Relaxed structures from a DFT study of the reaction GeH3* → GeH2* + H* (decomposition of an adsorbed fragment; the group's H moves to a surface Ge atom that is three or more bonds from its site, and its Ge atom bonds to a surface Ge atom that is two bonds from its site) at the two atoms of one dimer (Ge-GeH3 and Sn-H) on otherwise clean Ge(001)-2×1

They can include metastable forms and reference structures, such as a clean host or a free molecule. Learned potentials proposed many of the starting structures, and made any amorphous part.

A slab (Ge112H36Sn), relaxed in r2SCAN+rVV10 with the first 64 atoms held:
149
Lattice="16.001 0 0 0 16.001 0 0 0 25" pbc="T T F"
H 2 0.829 6
H 6 0.829 6
H 10.001 0.829 6
H 14.001 0.829 6
H 2 3.171 6
H 6 3.171 6
H 10.001 3.171 6
H 14.001 3.171 6
H 2 4.829 6
H 6 4.829 6
H 10.001 4.829 6
H 14.001 4.829 6
H 2 7.171 6
H 6 7.171 6
H 10.001 7.171 6
H 14.001 7.171 6
H 2 8.83 6
H 6 8.83 6
H 10.001 8.83 6
H 14.001 8.83 6
H 2 11.172 6
H 6 11.172 6
H 10.001 11.172 6
H 14.001 11.172 6
H 2 12.83 6
H 6 12.83 6
H 10.001 12.83 6
H 14.001 12.83 6
H 2 15.172 6
H 6 15.172 6
H 10.001 15.172 6
H 14.001 15.172 6
Ge 2 2 7
Ge 6 2 7
Ge 10.001 2 7
Ge 14.001 2 7
Ge 2 6 7
Ge 6 6 7
Ge 10.001 6 7
Ge 14.001 6 7
Ge 2 10.001 7
Ge 6 10.001 7
Ge 10.001 10.001 7
Ge 14.001 10.001 7
Ge 2 14.001 7
Ge 6 14.001 7
Ge 10.001 14.001 7
Ge 14.001 14.001 7
Ge 0 2 8.414
Ge 4 2 8.414
Ge 8.001 2 8.414
Ge 12.001 2 8.414
Ge 0 6 8.414
Ge 4 6 8.414
Ge 8.001 6 8.414
Ge 12.001 6 8.414
Ge 0 10.001 8.414
Ge 4 10.001 8.414
Ge 8.001 10.001 8.414
Ge 12.001 10.001 8.414
Ge 0 14.001 8.414
Ge 4 14.001 8.414
Ge 8.001 14.001 8.414
Ge 12.001 14.001 8.414
Ge 4.013 0 9.826
Ge 7.936 0 9.823
Ge 12.011 0 9.826
Ge 15.938 0 9.822
Ge 4.057 3.998 9.818
Ge 7.986 3.998 9.82
Ge 12.059 3.999 9.824
Ge 15.985 4 9.823
Ge 4.012 8 9.825
Ge 7.957 8 9.828
Ge 12.023 8 9.824
Ge 15.933 8.001 9.83
Ge 4.057 12.002 9.818
Ge 7.987 12.003 9.821
Ge 12.059 12.002 9.825
Ge 15.985 12.002 9.823
Ge 1.967 0.002 11.144
Ge 9.964 0.001 11.148
Ge 2.029 4.003 11.143
Ge 10.024 4.008 11.142
Ge 1.967 8 11.146
Ge 2.029 12.002 11.143
Ge 10.025 11.996 11.145
Ge 9.989 8.001 11.157
Ge 5.972 0 11.33
Ge 13.973 0 11.328
Ge 6.026 3.988 11.314
Ge 14.03 4.001 11.329
Ge 5.98 8 11.317
Ge 13.968 8 11.349
Ge 6.025 12.01 11.314
Ge 14.03 12 11.329
Ge 2.002 2.003 12.53
Ge 10.004 2.006 12.528
Ge 2.005 5.999 12.537
Ge 10.054 5.995 12.53
Ge 2.005 10.002 12.532
Ge 10.053 10.008 12.53
Ge 2.002 14.002 12.532
Ge 10.003 13.998 12.532
Ge 6.002 2 12.79
Ge 14.006 1.998 12.788
Ge 5.984 5.989 12.762
Ge 13.994 5.985 12.804
Ge 5.984 10.009 12.764
Ge 13.994 10.015 12.805
Ge 6.002 13.999 12.789
Ge 14.006 14.002 12.786
Ge 0.092 1.869 14.127
Ge 8.091 1.862 14.128
Ge 3.913 2.127 14.124
Ge 11.915 2.11 14.12
Ge 11.906 5.827 14.133
Ge 3.917 5.867 14.13
Ge 8.092 6.027 14.051
Ge 0.09 6.126 14.127
Ge 0.092 9.871 14.125
Ge 8.092 9.973 14.052
Ge 3.914 10.129 14.126
Ge 11.904 10.173 14.132
Ge 3.915 13.87 14.126
Ge 11.918 13.89 14.123
Ge 0.091 14.128 14.128
Ge 8.09 14.137 14.13
Ge 11.007 -0.001 14.899
Ge 0.996 3.999 14.916
Ge 9.041 3.954 14.938
Ge 3.024 7.997 14.921
Ge 0.994 11.998 14.915
Ge 9.041 12.045 14.94
Ge 3.014 15.998 14.913
Ge 8.664 8 15.397
Sn 11.345 8 15.5
Ge 0.626 -0.001 15.738
Ge 8.625 0 15.742
Ge 3.388 3.996 15.745
Ge 11.425 3.961 15.742
Ge 0.628 7.998 15.74
Ge 3.386 12.001 15.743
Ge 11.428 12.037 15.742
H 5.752 8.034 16.765
H 11.84 8.004 17.15
Ge 7.185 8 17.311
H 7.358 6.738 18.151
H 7.402 9.232 18.185

A slab (Ge112H36Sn), relaxed in r2SCAN+rVV10 with the first 64 atoms held:
149
Lattice="16.001 0 0 0 16.001 0 0 0 25" pbc="T T F"
H 2 0.829 6
H 6 0.829 6
H 10.001 0.829 6
H 14.001 0.829 6
H 2 3.171 6
H 6 3.171 6
H 10.001 3.171 6
H 14.001 3.171 6
H 2 4.829 6
H 6 4.829 6
H 10.001 4.829 6
H 14.001 4.829 6
H 2 7.171 6
H 6 7.171 6
H 10.001 7.171 6
H 14.001 7.171 6
H 2 8.83 6
H 6 8.83 6
H 10.001 8.83 6
H 14.001 8.83 6
H 2 11.172 6
H 6 11.172 6
H 10.001 11.172 6
H 14.001 11.172 6
H 2 12.83 6
H 6 12.83 6
H 10.001 12.83 6
H 14.001 12.83 6
H 2 15.172 6
H 6 15.172 6
H 10.001 15.172 6
H 14.001 15.172 6
Ge 2 2 7
Ge 6 2 7
Ge 10.001 2 7
Ge 14.001 2 7
Ge 2 6 7
Ge 6 6 7
Ge 10.001 6 7
Ge 14.001 6 7
Ge 2 10.001 7
Ge 6 10.001 7
Ge 10.001 10.001 7
Ge 14.001 10.001 7
Ge 2 14.001 7
Ge 6 14.001 7
Ge 10.001 14.001 7
Ge 14.001 14.001 7
Ge 0 2 8.414
Ge 4 2 8.414
Ge 8.001 2 8.414
Ge 12.001 2 8.414
Ge 0 6 8.414
Ge 4 6 8.414
Ge 8.001 6 8.414
Ge 12.001 6 8.414
Ge 0 10.001 8.414
Ge 4 10.001 8.414
Ge 8.001 10.001 8.414
Ge 12.001 10.001 8.414
Ge 0 14.001 8.414
Ge 4 14.001 8.414
Ge 8.001 14.001 8.414
Ge 12.001 14.001 8.414
Ge 4.013 0 9.825
Ge 7.936 0 9.822
Ge 12.011 -0.001 9.827
Ge 15.937 0 9.822
Ge 4.057 3.998 9.819
Ge 7.987 3.998 9.82
Ge 12.059 3.999 9.825
Ge 15.986 4 9.823
Ge 4.013 8 9.824
Ge 7.958 8.001 9.828
Ge 12.023 8 9.824
Ge 15.934 8 9.83
Ge 4.057 12.003 9.819
Ge 7.988 12.003 9.82
Ge 12.06 12.001 9.825
Ge 15.986 12.002 9.823
Ge 1.966 0.001 11.144
Ge 9.962 0 11.149
Ge 2.03 4.002 11.144
Ge 10.024 4.01 11.146
Ge 1.968 8.001 11.147
Ge 2.03 12.003 11.144
Ge 10.025 11.994 11.146
Ge 9.99 8.001 11.159
Ge 5.971 -0.001 11.33
Ge 13.973 0 11.328
Ge 6.026 3.989 11.314
Ge 14.031 4.001 11.327
Ge 5.981 8 11.317
Ge 13.968 8 11.348
Ge 6.026 12.01 11.314
Ge 14.031 11.999 11.328
Ge 2 2.002 12.532
Ge 10.004 2.006 12.531
Ge 2.003 6 12.537
Ge 10.055 5.995 12.534
Ge 2.003 10.004 12.533
Ge 10.054 10.007 12.533
Ge 2.001 14.003 12.535
Ge 10.004 13.997 12.536
Ge 5.999 2 12.79
Ge 14.005 1.999 12.787
Ge 5.985 5.991 12.763
Ge 13.995 5.986 12.803
Ge 5.984 10.009 12.764
Ge 13.995 10.014 12.804
Ge 6 13.999 12.789
Ge 14.006 14.001 12.786
Ge 0.09 1.87 14.13
Ge 8.087 1.86 14.127
Ge 3.912 2.128 14.126
Ge 11.918 2.11 14.123
Ge 11.909 5.827 14.133
Ge 3.918 5.866 14.13
Ge 8.092 6.028 14.055
Ge 0.089 6.126 14.128
Ge 0.09 9.871 14.128
Ge 8.092 9.971 14.055
Ge 3.915 10.131 14.128
Ge 11.908 10.173 14.132
Ge 3.916 13.869 14.129
Ge 11.921 13.889 14.127
Ge 0.088 14.127 14.13
Ge 8.085 14.138 14.13
Ge 11.01 -0.001 14.901
Ge 0.99 3.999 14.92
Ge 9.038 3.951 14.937
Ge 3.026 7.998 14.918
Ge 0.991 11.998 14.917
Ge 9.037 12.047 14.939
Ge 3.014 15.998 14.913
Ge 8.669 7.999 15.399
Sn 11.349 8 15.499
Ge 8.623 -0.001 15.742
Ge 3.385 3.995 15.745
Ge 11.424 3.962 15.744
Ge 0.631 7.998 15.74
Ge 3.385 12 15.746
Ge 11.423 12.036 15.746
Ge 0.625 15.999 15.742
H 5.801 8.019 16.89
H 11.848 8.003 17.148
Ge 7.259 8.002 17.363
H 7.485 6.749 18.203
H 7.51 9.242 18.217

A slab (Ge112H36Sn), relaxed in r2SCAN+rVV10 with the first 64 atoms held:
149
Lattice="16.001 0 0 0 16.001 0 0 0 25" pbc="T T F"
H 2 0.829 6
H 6 0.829 6
H 10.001 0.829 6
H 14.001 0.829 6
H 2 3.171 6
H 6 3.171 6
H 10.001 3.171 6
H 14.001 3.171 6
H 2 4.829 6
H 6 4.829 6
H 10.001 4.829 6
H 14.001 4.829 6
H 2 7.171 6
H 6 7.171 6
H 10.001 7.171 6
H 14.001 7.171 6
H 2 8.83 6
H 6 8.83 6
H 10.001 8.83 6
H 14.001 8.83 6
H 2 11.172 6
H 6 11.172 6
H 10.001 11.172 6
H 14.001 11.172 6
H 2 12.83 6
H 6 12.83 6
H 10.001 12.83 6
H 14.001 12.83 6
H 2 15.172 6
H 6 15.172 6
H 10.001 15.172 6
H 14.001 15.172 6
Ge 2 2 7
Ge 6 2 7
Ge 10.001 2 7
Ge 14.001 2 7
Ge 2 6 7
Ge 6 6 7
Ge 10.001 6 7
Ge 14.001 6 7
Ge 2 10.001 7
Ge 6 10.001 7
Ge 10.001 10.001 7
Ge 14.001 10.001 7
Ge 2 14.001 7
Ge 6 14.001 7
Ge 10.001 14.001 7
Ge 14.001 14.001 7
Ge 0 2 8.414
Ge 4 2 8.414
Ge 8.001 2 8.414
Ge 12.001 2 8.414
Ge 0 6 8.414
Ge 4 6 8.414
Ge 8.001 6 8.414
Ge 12.001 6 8.414
Ge 0 10.001 8.414
Ge 4 10.001 8.414
Ge 8.001 10.001 8.414
Ge 12.001 10.001 8.414
Ge 0 14.001 8.414
Ge 4 14.001 8.414
Ge 8.001 14.001 8.414
Ge 12.001 14.001 8.414
Ge 4.049 4.004 9.82
Ge 7.975 3.998 9.83
Ge 15.976 4.002 9.822
Ge 4.02 7.992 9.822
Ge 7.973 7.997 9.833
Ge 12.052 7.985 9.806
Ge 15.945 7.998 9.827
Ge 4.041 12.006 9.803
Ge 7.974 12.016 9.823
Ge 12.072 12.026 9.823
Ge 15.995 12.001 9.814
Ge 4.018 15.996 9.833
Ge 7.945 15.998 9.829
Ge 12.01 15.991 9.835
Ge 15.935 15.999 9.824
Ge 12.024 4.004 9.851
Ge 1.966 0 11.145
Ge 2.02 4.003 11.143
Ge 1.977 7.998 11.147
Ge 10.036 7.955 11.122
Ge 2.03 11.996 11.145
Ge 10.027 12.023 11.131
Ge 9.98 4.069 11.203
Ge 9.966 15.99 11.172
Ge 6.012 4.017 11.323
Ge 14.018 4.014 11.325
Ge 5.985 7.976 11.311
Ge 13.983 7.99 11.337
Ge 5.996 11.997 11.29
Ge 14.047 11.99 11.313
Ge 5.987 15.99 11.344
Ge 13.969 15.995 11.338
Ge 10.152 9.993 12.387
Ge 1.991 2.001 12.531
Ge 9.997 1.997 12.529
Ge 1.99 5.998 12.539
Ge 2.028 9.998 12.539
Ge 1.983 13.998 12.528
Ge 9.981 6.049 12.634
Ge 9.938 14.032 12.646
Ge 5.994 9.996 12.714
Ge 5.959 2.011 12.769
Ge 14.003 2.01 12.777
Ge 6.011 6.001 12.819
Ge 13.962 5.991 12.813
Ge 14.013 10.005 12.779
Ge 5.961 13.966 12.795
Ge 14.007 13.976 12.784
Ge 8.202 9.962 13.751
Ge 0.08 1.879 14.123
Ge 3.895 2.136 14.134
Ge 8.053 2.093 14.074
Ge 11.918 2.181 14.105
Ge 3.908 5.866 14.125
Ge 0.067 6.134 14.126
Ge 0.098 9.87 14.114
Ge 3.951 10.126 14.133
Ge 11.925 10.167 14.069
Ge 11.935 13.772 14.145
Ge 3.883 13.858 14.129
Ge 0.082 14.119 14.131
Ge 11.882 5.824 14.158
Ge 8.073 6.037 14.223
Ge 7.967 13.74 14.268
Ge 3.004 -0.001 14.909
Ge 0.975 4.011 14.916
Ge 3.026 8 14.911
Ge 0.993 11.99 14.918
Ge 8.812 15.934 14.917
Ge 11.291 15.974 14.886
Ge 8.872 4.009 15.423
Ge 8.636 8.207 15.399
Ge 8.867 11.666 15.385
Sn 11.314 8.036 15.46
Ge 0.613 0.001 15.733
Ge 3.367 4.006 15.749
Ge 0.631 8.005 15.734
Ge 11.423 3.972 15.788
Ge 11.416 11.93 15.757
Ge 3.388 11.991 15.751
H 8.127 3.894 16.772
H 6.284 10.093 16.85
Ge 7.817 9.999 16.96
H 11.868 8.115 17.091
H 8.189 9.964 18.452

A slab (Ge112H36Sn), relaxed in r2SCAN+rVV10 with the first 64 atoms held:
149
Lattice="16.001 0 0 0 16.001 0 0 0 25" pbc="T T F"
H 2 0.829 6
H 6 0.829 6
H 10.001 0.829 6
H 14.001 0.829 6
H 2 3.171 6
H 6 3.171 6
H 10.001 3.171 6
H 14.001 3.171 6
H 2 4.829 6
H 6 4.829 6
H 10.001 4.829 6
H 14.001 4.829 6
H 2 7.171 6
H 6 7.171 6
H 10.001 7.171 6
H 14.001 7.171 6
H 2 8.83 6
H 6 8.83 6
H 10.001 8.83 6
H 14.001 8.83 6
H 2 11.172 6
H 6 11.172 6
H 10.001 11.172 6
H 14.001 11.172 6
H 2 12.83 6
H 6 12.83 6
H 10.001 12.83 6
H 14.001 12.83 6
H 2 15.172 6
H 6 15.172 6
H 10.001 15.172 6
H 14.001 15.172 6
Ge 2 2 7
Ge 6 2 7
Ge 10.001 2 7
Ge 14.001 2 7
Ge 2 6 7
Ge 6 6 7
Ge 10.001 6 7
Ge 14.001 6 7
Ge 2 10.001 7
Ge 6 10.001 7
Ge 10.001 10.001 7
Ge 14.001 10.001 7
Ge 2 14.001 7
Ge 6 14.001 7
Ge 10.001 14.001 7
Ge 14.001 14.001 7
Ge 0 2 8.414
Ge 4 2 8.414
Ge 8.001 2 8.414
Ge 12.001 2 8.414
Ge 0 6 8.414
Ge 4 6 8.414
Ge 8.001 6 8.414
Ge 12.001 6 8.414
Ge 0 10.001 8.414
Ge 4 10.001 8.414
Ge 8.001 10.001 8.414
Ge 12.001 10.001 8.414
Ge 0 14.001 8.414
Ge 4 14.001 8.414
Ge 8.001 14.001 8.414
Ge 12.001 14.001 8.414
Ge 4.057 4.006 9.835
Ge 7.981 4.001 9.822
Ge 12.014 4.006 9.837
Ge 15.963 3.999 9.824
Ge 4.046 7.994 9.806
Ge 7.976 7.998 9.825
Ge 12.035 7.982 9.802
Ge 15.952 7.999 9.824
Ge 4.055 12.005 9.82
Ge 7.993 12.009 9.814
Ge 12.058 12.018 9.801
Ge 15.982 12.005 9.82
Ge 4.022 15.997 9.845
Ge 7.946 15.998 9.834
Ge 11.984 15.994 9.844
Ge 15.925 15.999 9.831
Ge 2.004 3.998 11.147
Ge 2.005 8.003 11.116
Ge 10.022 7.968 11.135
Ge 2.017 12.006 11.149
Ge 10.042 12.041 11.119
Ge 1.957 0 11.154
Ge 9.985 4.031 11.196
Ge 9.948 15.962 11.206
Ge 6.037 3.997 11.336
Ge 13.998 3.982 11.318
Ge 5.998 7.992 11.311
Ge 13.983 7.996 11.319
Ge 6.025 12.03 11.301
Ge 14.021 12.025 11.3
Ge 13.955 15.99 11.339
Ge 5.99 15.983 11.358
Ge 10.163 10.01 12.384
Ge 9.988 2.002 12.538
Ge 2.07 6.021 12.513
Ge 2.114 9.982 12.518
Ge 2 2.003 12.552
Ge 9.985 6.027 12.618
Ge 1.996 14 12.558
Ge 9.931 13.959 12.624
Ge 6.034 10.022 12.705
Ge 13.94 10.024 12.734
Ge 6.024 1.997 12.801
Ge 13.96 1.993 12.8
Ge 6.027 5.999 12.798
Ge 13.907 5.982 12.767
Ge 6.057 13.983 12.84
Ge 13.94 13.991 12.81
Ge 8.227 10.031 13.762
Ge 0.033 5.954 14.046
Ge 0.053 10.067 14.023
Ge 0.057 1.845 14.134
Ge 3.931 2.116 14.13
Ge 11.877 2.088 14.147
Ge 3.934 5.878 14.11
Ge 3.99 10.126 14.115
Ge 11.904 10.215 14.099
Ge 3.939 13.873 14.127
Ge 0.047 14.155 14.135
Ge 8.1 1.854 14.155
Ge 11.865 5.846 14.178
Ge 11.869 13.82 14.185
Ge 8.049 6.128 14.253
Ge 8.096 13.974 14.289
Ge 1.084 3.913 14.92
Ge 0.985 8.015 14.886
Ge 1.102 12.097 14.919
Ge 3.022 15.991 14.924
Ge 10.981 15.954 14.907
Ge 9.022 3.976 14.986
Ge 3.468 8.005 15.251
Ge 8.652 8.291 15.422
Ge 8.831 11.79 15.358
Sn 11.324 8.066 15.47
Ge 3.451 4.008 15.738
Ge 3.472 11.989 15.742
Ge 0.628 15.999 15.748
Ge 11.414 3.951 15.763
Ge 11.384 11.963 15.811
Ge 8.621 15.972 15.765
H 3.658 8.001 16.779
H 6.268 10.127 16.81
Ge 7.805 10.109 16.947
H 11.894 8.092 17.098
H 8.133 10.036 18.449

A slab (Ge112H36Sn), relaxed in r2SCAN+rVV10 with the first 64 atoms held:
149
Lattice="16.001 0 0 0 16.001 0 0 0 25" pbc="T T F"
H 2 0.829 6
H 6 0.829 6
H 10.001 0.829 6
H 14.001 0.829 6
H 2 3.171 6
H 6 3.171 6
H 10.001 3.171 6
H 14.001 3.171 6
H 2 4.829 6
H 6 4.829 6
H 10.001 4.829 6
H 14.001 4.829 6
H 2 7.171 6
H 6 7.171 6
H 10.001 7.171 6
H 14.001 7.171 6
H 2 8.83 6
H 6 8.83 6
H 10.001 8.83 6
H 14.001 8.83 6
H 2 11.172 6
H 6 11.172 6
H 10.001 11.172 6
H 14.001 11.172 6
H 2 12.83 6
H 6 12.83 6
H 10.001 12.83 6
H 14.001 12.83 6
H 2 15.172 6
H 6 15.172 6
H 10.001 15.172 6
H 14.001 15.172 6
Ge 2 2 7
Ge 6 2 7
Ge 10.001 2 7
Ge 14.001 2 7
Ge 2 6 7
Ge 6 6 7
Ge 10.001 6 7
Ge 14.001 6 7
Ge 2 10.001 7
Ge 6 10.001 7
Ge 10.001 10.001 7
Ge 14.001 10.001 7
Ge 2 14.001 7
Ge 6 14.001 7
Ge 10.001 14.001 7
Ge 14.001 14.001 7
Ge 0 2 8.414
Ge 4 2 8.414
Ge 8.001 2 8.414
Ge 12.001 2 8.414
Ge 0 6 8.414
Ge 4 6 8.414
Ge 8.001 6 8.414
Ge 12.001 6 8.414
Ge 0 10.001 8.414
Ge 4 10.001 8.414
Ge 8.001 10.001 8.414
Ge 12.001 10.001 8.414
Ge 0 14.001 8.414
Ge 4 14.001 8.414
Ge 8.001 14.001 8.414
Ge 12.001 14.001 8.414
Ge 15.933 -0.001 9.824
Ge 4.059 4.002 9.829
Ge 7.983 4.001 9.83
Ge 12.031 4.008 9.846
Ge 15.974 4 9.827
Ge 4.013 7.993 9.816
Ge 7.96 7.996 9.822
Ge 12.041 7.982 9.806
Ge 15.944 7.997 9.824
Ge 4.056 12.01 9.811
Ge 7.987 12.007 9.814
Ge 12.073 12.015 9.804
Ge 15.999 12.006 9.819
Ge 4.019 15.998 9.835
Ge 7.939 15.999 9.831
Ge 11.994 15.995 9.837
Ge 1.964 0.003 11.144
Ge 2.023 4.002 11.143
Ge 1.974 8.002 11.146
Ge 10.012 7.954 11.118
Ge 2.038 12.005 11.146
Ge 10.044 12.032 11.105
Ge 9.994 4.032 11.2
Ge 9.951 15.976 11.185
Ge 13.962 0.002 11.33
Ge 6.032 4.001 11.339
Ge 14.013 4.002 11.337
Ge 5.976 7.987 11.302
Ge 13.981 7.986 11.332
Ge 6.017 12.028 11.302
Ge 14.038 12.01 11.306
Ge 5.981 15.991 11.352
Ge 10.129 9.995 12.367
Ge 1.991 2.004 12.533
Ge 9.98 1.998 12.547
Ge 1.989 6.001 12.535
Ge 2.03 10.003 12.535
Ge 1.989 14.005 12.536
Ge 9.982 6.03 12.625
Ge 9.926 13.969 12.581
Ge 5.988 10.007 12.7
Ge 5.992 2 12.803
Ge 13.989 1.996 12.798
Ge 5.991 6.01 12.804
Ge 13.976 5.988 12.815
Ge 14.052 10.016 12.751
Ge 6.015 13.989 12.831
Ge 13.998 13.996 12.785
Ge 8.188 10.02 13.75
Ge 11.946 10.062 14.004
Ge 0.079 1.872 14.131
Ge 8.076 1.868 14.149
Ge 3.9 2.128 14.131
Ge 11.896 2.114 14.139
Ge 3.901 5.869 14.128
Ge 0.077 6.132 14.13
Ge 0.111 9.875 14.12
Ge 3.952 10.132 14.129
Ge 3.906 13.87 14.127
Ge 11.889 13.966 14.105
Ge 0.079 14.128 14.138
Ge 11.885 5.843 14.16
Ge 8.028 6.122 14.246
Ge 8.083 14.034 14.242
Ge 10.94 0.029 14.947
Ge 0.979 4.003 14.918
Ge 3.027 8.007 14.911
Ge 0.998 12.002 14.919
Ge 3.004 15.997 14.918
Ge 9.016 3.981 14.985
Ge 8.682 11.818 15.332
Ge 11.186 11.963 15.321
Ge 8.649 8.29 15.409
Sn 11.308 8.026 15.495
Ge 0.614 0.002 15.746
Ge 3.37 4 15.746
Ge 0.632 8.006 15.739
Ge 3.392 12.001 15.743
Ge 11.407 3.967 15.758
Ge 8.573 15.989 15.781
H 11.771 11.93 16.745
Ge 7.899 10.09 16.998
H 6.362 10.15 17.037
H 11.886 8.149 17.113
H 8.41 10.084 18.448
